Relaxed structures from a DFT study of the gas-phase ligand exchange SiH2I2 + Al(CH3)3 → SiHI2CH3 + AlH(CH3)2

They can include metastable forms and fragments. Learned potentials proposed many of the starting structures.

A free molecule (1 C, 4 H, 2 I and 1 Si atoms, singlet), relaxed in ωB97X-D3(BJ):
8
pbc="F F F"
C -0.34 0.988 -0.219
H -0.286 1.234 -1.291
H -1.361 1.182 0.145
H 0.36 1.637 0.328
Si 0.1 -0.792 0.047
H -0.803 -1.722 -0.662
I 2.344 -1.207 -0.752
I -0.014 -1.319 2.403

The products' complex (1 Al, 3 C, 11 H, 2 I and 1 Si atoms, singlet), relaxed in ωB97X-D3(BJ):
18
pbc="F F F"
I -0.542 -1.867 4.35
Si 0.076 -0.589 2.39
H 1.536 -0.411 2.409
H 1.271 0.759 0.115
I -0.439 -2.03 0.471
Al 0.576 0.072 -1.162
C -0.955 0.941 2.304
H -2.022 0.673 2.308
H -0.746 1.565 3.187
H -0.722 1.513 1.395
C 1.699 -0.974 -2.379
H 2.474 -1.549 -1.846
H 2.221 -0.311 -3.092
H 1.107 -1.685 -2.981
C -1.121 0.848 -1.765
H -1.691 0.144 -2.394
H -1.779 1.152 -0.933
H -0.942 1.75 -2.377
